Relaxed structures from a DFT study of the reaction H2S → SH* + H* (dissociative adsorption) on Mo(110), with half a layer of O in threefold hollows (2×1)

They can include metastable forms and reference structures, such as a clean host or a free molecule. Learned potentials proposed many of the starting structures, and made any amorphous part.

A slab (H2Mo64O8S), relaxed in r2SCAN+rVV10 with the first 32 atoms held:
75
Lattice="10.8912 0 0 -3.6304 10.2683 0 0 0 22.5" pbc="T T F"
Mo 0.908 1.284 6
Mo 3.63 1.284 6
Mo 6.353 1.284 6
Mo 9.076 1.284 6
Mo 0 3.851 6
Mo 2.723 3.851 6
Mo 5.446 3.851 6
Mo 8.168 3.851 6
Mo -0.908 6.418 6
Mo 1.815 6.418 6
Mo 4.538 6.418 6
Mo 7.261 6.418 6
Mo -1.815 8.985 6
Mo 0.908 8.985 6
Mo 3.63 8.985 6
Mo 6.353 8.985 6
Mo 0 0 8.223
Mo 2.723 0 8.223
Mo 5.446 0 8.223
Mo 8.168 0 8.223
Mo -0.908 2.567 8.223
Mo 1.815 2.567 8.223
Mo 4.538 2.567 8.223
Mo 7.261 2.567 8.223
Mo -1.815 5.134 8.223
Mo 0.908 5.134 8.223
Mo 3.63 5.134 8.223
Mo 6.353 5.134 8.223
Mo -2.723 7.701 8.223
Mo 0 7.701 8.223
Mo 2.723 7.701 8.223
Mo 5.446 7.701 8.223
Mo 3.612 1.296 10.429
Mo 9.055 1.299 10.432
Mo 2.712 3.867 10.439
Mo 8.15 3.864 10.43
Mo 1.81 6.424 10.439
Mo 7.243 6.433 10.425
Mo 0.886 9.002 10.424
Mo 6.336 9.009 10.424
Mo 0.904 1.293 10.482
Mo 6.344 1.292 10.488
Mo -0.006 3.856 10.483
Mo 5.428 3.871 10.494
Mo -0.912 6.425 10.48
Mo 4.541 6.43 10.481
Mo -1.823 8.993 10.483
Mo 3.624 8.995 10.479
Mo 5.333 0.078 12.637
Mo 10.776 0.079 12.631
Mo 4.422 2.647 12.633
Mo 9.862 2.641 12.633
Mo 8.952 5.219 12.63
Mo 2.614 7.797 12.601
Mo 8.067 7.78 12.623
Mo 1.818 2.525 12.686
Mo 7.272 2.534 12.702
Mo 0.898 5.103 12.667
Mo 6.369 5.105 12.69
Mo 3.498 5.169 12.742
Mo 0.016 7.671 12.691
Mo 5.462 7.669 12.679
Mo -0.889 10.236 12.698
Mo 4.551 10.237 12.703
O 1.299 0.904 13.812
O 6.738 0.906 13.82
O 0.394 3.467 13.817
O 5.845 3.475 13.822
O -0.499 6.042 13.817
O 5.039 6.086 13.85
O -1.419 8.611 13.812
O 4.026 8.599 13.811
S 2.854 5.071 15.287
H 1.519 4.977 15.468
H 2.902 6.374 15.637

A slab (H2Mo64O8S), relaxed in r2SCAN+rVV10 with the first 32 atoms held:
75
Lattice="10.8912 0 0 -3.6304 10.2683 0 0 0 22.5" pbc="T T F"
Mo 0.908 1.284 6
Mo 3.63 1.284 6
Mo 6.353 1.284 6
Mo 9.076 1.284 6
Mo 0 3.851 6
Mo 2.723 3.851 6
Mo 5.446 3.851 6
Mo 8.168 3.851 6
Mo -0.908 6.418 6
Mo 1.815 6.418 6
Mo 4.538 6.418 6
Mo 7.261 6.418 6
Mo -1.815 8.985 6
Mo 0.908 8.985 6
Mo 3.63 8.985 6
Mo 6.353 8.985 6
Mo 0 0 8.223
Mo 2.723 0 8.223
Mo 5.446 0 8.223
Mo 8.168 0 8.223
Mo -0.908 2.567 8.223
Mo 1.815 2.567 8.223
Mo 4.538 2.567 8.223
Mo 7.261 2.567 8.223
Mo -1.815 5.134 8.223
Mo 0.908 5.134 8.223
Mo 3.63 5.134 8.223
Mo 6.353 5.134 8.223
Mo -2.723 7.701 8.223
Mo 0 7.701 8.223
Mo 2.723 7.701 8.223
Mo 5.446 7.701 8.223
Mo 3.612 1.294 10.427
Mo 9.055 1.301 10.433
Mo 2.711 3.87 10.438
Mo 8.147 3.863 10.429
Mo 1.812 6.425 10.439
Mo 7.244 6.434 10.424
Mo 0.888 8.999 10.427
Mo 6.336 9.011 10.422
Mo 0.903 1.292 10.481
Mo 6.342 1.292 10.489
Mo -0.009 3.858 10.481
Mo 5.427 3.872 10.494
Mo -0.914 6.425 10.479
Mo 4.541 6.431 10.48
Mo -1.822 8.992 10.483
Mo 3.624 8.997 10.48
Mo 5.333 0.075 12.637
Mo 10.777 0.077 12.63
Mo 4.421 2.641 12.624
Mo 9.862 2.65 12.634
Mo 8.948 5.213 12.631
Mo 2.617 7.782 12.611
Mo 8.065 7.783 12.621
Mo 1.818 2.522 12.678
Mo 7.269 2.537 12.703
Mo 0.889 5.095 12.662
Mo 6.365 5.105 12.689
Mo 0.018 7.667 12.695
Mo 5.464 7.672 12.675
Mo -0.888 10.232 12.697
Mo 4.552 10.241 12.701
Mo 3.485 5.165 12.757
O 1.3 0.901 13.811
O 6.738 0.908 13.819
O 0.409 3.468 13.821
O 5.834 3.475 13.83
O -0.504 6.036 13.811
O 5.052 6.099 13.85
O -1.419 8.609 13.812
O 4.028 8.607 13.802
S 2.955 5.075 15.322
H 2.091 4.061 15.539
H 4.042 4.362 15.69

A slab (H2Mo64O8S), relaxed in r2SCAN+rVV10 with the first 32 atoms held:
75
Lattice="10.8912 0 0 -3.6304 10.2683 0 0 0 22.5" pbc="T T F"
Mo 0.908 1.284 6
Mo 3.63 1.284 6
Mo 6.353 1.284 6
Mo 9.076 1.284 6
Mo 0 3.851 6
Mo 2.723 3.851 6
Mo 5.446 3.851 6
Mo 8.168 3.851 6
Mo -0.908 6.418 6
Mo 1.815 6.418 6
Mo 4.538 6.418 6
Mo 7.261 6.418 6
Mo -1.815 8.985 6
Mo 0.908 8.985 6
Mo 3.63 8.985 6
Mo 6.353 8.985 6
Mo 0 0 8.223
Mo 2.723 0 8.223
Mo 5.446 0 8.223
Mo 8.168 0 8.223
Mo -0.908 2.567 8.223
Mo 1.815 2.567 8.223
Mo 4.538 2.567 8.223
Mo 7.261 2.567 8.223
Mo -1.815 5.134 8.223
Mo 0.908 5.134 8.223
Mo 3.63 5.134 8.223
Mo 6.353 5.134 8.223
Mo -2.723 7.701 8.223
Mo 0 7.701 8.223
Mo 2.723 7.701 8.223
Mo 5.446 7.701 8.223
Mo 3.619 1.299 10.439
Mo 9.056 1.296 10.429
Mo 2.718 3.857 10.438
Mo 8.151 3.865 10.426
Mo 1.793 6.434 10.424
Mo 7.243 6.442 10.423
Mo 0.89 8.997 10.428
Mo 6.332 9 10.432
Mo 0.9 1.29 10.48
Mo 6.334 1.305 10.494
Mo -0.005 3.859 10.478
Mo 5.448 3.863 10.482
Mo -0.916 6.427 10.482
Mo 4.531 6.429 10.479
Mo -1.82 8.994 10.48
Mo 3.62 8.993 10.488
Mo 5.328 0.08 12.632
Mo 10.769 0.078 12.631
Mo 9.857 2.653 12.629
Mo 3.521 5.23 12.598
Mo 8.973 5.217 12.623
Mo 2.609 7.78 12.637
Mo 8.052 7.78 12.629
Mo 1.803 2.536 12.664
Mo 7.275 2.539 12.69
Mo 4.404 2.605 12.74
Mo 0.923 5.104 12.69
Mo 6.369 5.102 12.679
Mo 0.017 7.669 12.697
Mo 5.459 7.671 12.701
Mo -0.906 10.226 12.685
Mo 4.547 10.237 12.7
O 1.303 0.901 13.816
O 6.75 0.91 13.821
O 0.408 3.475 13.816
O -0.508 6.045 13.813
O 4.934 6.034 13.81
O -1.426 8.605 13.811
O 4.017 8.609 13.819
O 5.944 3.517 13.85
S 3.735 2.541 15.285
H 2.395 2.51 15.457
H 3.841 3.846 15.612

A slab (H2Mo64O8S), relaxed in r2SCAN+rVV10 with the first 32 atoms held:
75
Lattice="10.8912 0 0 -3.6304 10.2683 0 0 0 22.5" pbc="T T F"
Mo 0.908 1.284 6
Mo 3.63 1.284 6
Mo 6.353 1.284 6
Mo 9.076 1.284 6
Mo 0 3.851 6
Mo 2.723 3.851 6
Mo 5.446 3.851 6
Mo 8.168 3.851 6
Mo -0.908 6.418 6
Mo 1.815 6.418 6
Mo 4.538 6.418 6
Mo 7.261 6.418 6
Mo -1.815 8.985 6
Mo 0.908 8.985 6
Mo 3.63 8.985 6
Mo 6.353 8.985 6
Mo 0 0 8.223
Mo 2.723 0 8.223
Mo 5.446 0 8.223
Mo 8.168 0 8.223
Mo -0.908 2.567 8.223
Mo 1.815 2.567 8.223
Mo 4.538 2.567 8.223
Mo 7.261 2.567 8.223
Mo -1.815 5.134 8.223
Mo 0.908 5.134 8.223
Mo 3.63 5.134 8.223
Mo 6.353 5.134 8.223
Mo -2.723 7.701 8.223
Mo 0 7.701 8.223
Mo 2.723 7.701 8.223
Mo 5.446 7.701 8.223
Mo 9.059 1.293 10.405
Mo 8.153 3.863 10.414
Mo 1.808 6.43 10.439
Mo 7.242 6.438 10.421
Mo 0.889 9.005 10.43
Mo 6.331 9.001 10.418
Mo 0.891 1.278 10.459
Mo 3.608 1.301 10.454
Mo 6.339 1.294 10.49
Mo 0.004 3.852 10.472
Mo 2.716 3.863 10.466
Mo 5.429 3.868 10.503
Mo -0.921 6.43 10.471
Mo 4.536 6.428 10.487
Mo -1.821 8.993 10.48
Mo 3.628 8.995 10.478
Mo 10.784 0.106 12.606
Mo 9.883 2.651 12.601
Mo 8.956 5.23 12.611
Mo 2.601 7.79 12.635
Mo 8.059 7.783 12.631
Mo 5.344 0.087 12.651
Mo 7.302 2.53 12.671
Mo 1.81 2.55 12.747
Mo 4.464 2.616 12.692
Mo 0.852 5.118 12.671
Mo 6.369 5.107 12.676
Mo 3.506 5.203 12.75
Mo 0 7.695 12.687
Mo 5.462 7.668 12.677
Mo -0.905 10.249 12.703
Mo 4.552 10.227 12.683
O 1.282 0.864 13.835
O 6.762 0.906 13.814
O 0.314 3.489 13.817
O 5.982 3.476 13.825
O -0.536 6.076 13.807
O 5.053 6.08 13.844
H 2.301 6.171 13.778
O -1.434 8.622 13.809
O 4.049 8.615 13.809
S 3.142 3.524 14.654
H 4.172 2.823 15.212

A slab (H2Mo64O8S), relaxed in r2SCAN+rVV10 with the first 32 atoms held:
75
Lattice="10.8912 0 0 -3.6304 10.2683 0 0 0 22.5" pbc="T T F"
Mo 0.908 1.284 6
Mo 3.63 1.284 6
Mo 6.353 1.284 6
Mo 9.076 1.284 6
Mo 0 3.851 6
Mo 2.723 3.851 6
Mo 5.446 3.851 6
Mo 8.168 3.851 6
Mo -0.908 6.418 6
Mo 1.815 6.418 6
Mo 4.538 6.418 6
Mo 7.261 6.418 6
Mo -1.815 8.985 6
Mo 0.908 8.985 6
Mo 3.63 8.985 6
Mo 6.353 8.985 6
Mo 0 0 8.223
Mo 2.723 0 8.223
Mo 5.446 0 8.223
Mo 8.168 0 8.223
Mo -0.908 2.567 8.223
Mo 1.815 2.567 8.223
Mo 4.538 2.567 8.223
Mo 7.261 2.567 8.223
Mo -1.815 5.134 8.223
Mo 0.908 5.134 8.223
Mo 3.63 5.134 8.223
Mo 6.353 5.134 8.223
Mo -2.723 7.701 8.223
Mo 0 7.701 8.223
Mo 2.723 7.701 8.223
Mo 5.446 7.701 8.223
Mo 3.616 1.303 10.438
Mo 9.057 1.292 10.414
Mo -0.022 3.844 10.449
Mo 8.151 3.857 10.404
Mo 7.243 6.434 10.418
Mo 0.895 9 10.433
Mo 6.335 9.006 10.42
Mo 0.902 1.291 10.476
Mo 6.347 1.287 10.484
Mo 2.696 3.874 10.464
Mo 5.43 3.86 10.493
Mo -0.906 6.422 10.473
Mo 1.802 6.418 10.455
Mo 4.528 6.43 10.504
Mo -1.823 8.997 10.479
Mo 3.627 8.995 10.479
Mo 5.337 0.079 12.64
Mo 10.792 0.097 12.621
Mo 9.89 2.688 12.594
Mo 8.969 5.212 12.603
Mo 8.05 7.798 12.622
Mo 7.287 2.531 12.677
Mo 1.798 2.56 12.704
Mo 4.462 2.636 12.664
Mo 6.39 5.101 12.67
Mo 0.884 5.158 12.745
Mo 3.565 5.215 12.747
Mo -0.032 7.716 12.676
Mo 5.465 7.67 12.677
Mo 2.59 7.763 12.661
Mo 4.563 10.231 12.683
Mo -0.889 10.266 12.701
O 1.294 0.908 13.816
O 6.758 0.901 13.803
O 0.372 3.449 13.841
H 3.261 3.477 13.808
O 5.92 3.468 13.817
O -0.616 6.106 13.799
O 4.073 8.628 13.811
O -1.442 8.651 13.808
O 5.109 6.07 13.853
S 2.259 5.842 14.71
H 2.082 7.222 14.76

A slab (H2Mo64O8S), relaxed in r2SCAN+rVV10 with the first 32 atoms held:
75
Lattice="10.8912 0 0 -3.6304 10.2683 0 0 0 22.5" pbc="T T F"
Mo 0.908 1.284 6
Mo 3.63 1.284 6
Mo 6.353 1.284 6
Mo 9.076 1.284 6
Mo 0 3.851 6
Mo 2.723 3.851 6
Mo 5.446 3.851 6
Mo 8.168 3.851 6
Mo -0.908 6.418 6
Mo 1.815 6.418 6
Mo 4.538 6.418 6
Mo 7.261 6.418 6
Mo -1.815 8.985 6
Mo 0.908 8.985 6
Mo 3.63 8.985 6
Mo 6.353 8.985 6
Mo 0 0 8.223
Mo 2.723 0 8.223
Mo 5.446 0 8.223
Mo 8.168 0 8.223
Mo -0.908 2.567 8.223
Mo 1.815 2.567 8.223
Mo 4.538 2.567 8.223
Mo 7.261 2.567 8.223
Mo -1.815 5.134 8.223
Mo 0.908 5.134 8.223
Mo 3.63 5.134 8.223
Mo 6.353 5.134 8.223
Mo -2.723 7.701 8.223
Mo 0 7.701 8.223
Mo 2.723 7.701 8.223
Mo 5.446 7.701 8.223
Mo 3.616 1.3 10.439
Mo 9.066 1.31 10.413
Mo 8.149 3.86 10.412
Mo 1.808 6.432 10.449
Mo 7.238 6.435 10.416
Mo 0.898 8.994 10.435
Mo 6.335 9.004 10.419
Mo 0.9 1.287 10.474
Mo 6.343 1.293 10.48
Mo -0.002 3.858 10.472
Mo 2.712 3.863 10.452
Mo 5.424 3.861 10.496
Mo -0.915 6.428 10.47
Mo 4.515 6.441 10.512
Mo -1.822 8.995 10.479
Mo 3.636 9.012 10.463
Mo 5.337 0.061 12.634
Mo 10.787 0.096 12.614
Mo 9.865 2.65 12.611
Mo 8.939 5.208 12.607
Mo 8.045 7.78 12.621
Mo 1.802 2.54 12.696
Mo 7.273 2.526 12.681
Mo 4.442 2.648 12.672
Mo 0.848 5.099 12.663
Mo 6.376 5.095 12.673
Mo -0.021 7.686 12.685
Mo 5.453 7.665 12.679
Mo 2.589 7.774 12.706
Mo -0.892 10.241 12.7
Mo 4.551 10.23 12.671
Mo 3.515 5.216 12.752
O 1.293 0.891 13.816
O 6.741 0.898 13.799
O 0.371 3.461 13.811
H 3.24 3.488 13.817
O 5.905 3.466 13.823
O -0.569 6.055 13.787
O -1.447 8.618 13.805
O 4.112 8.659 13.835
O 5.101 6.055 13.86
S 2.357 6.317 14.693
H 3.506 6.548 15.385
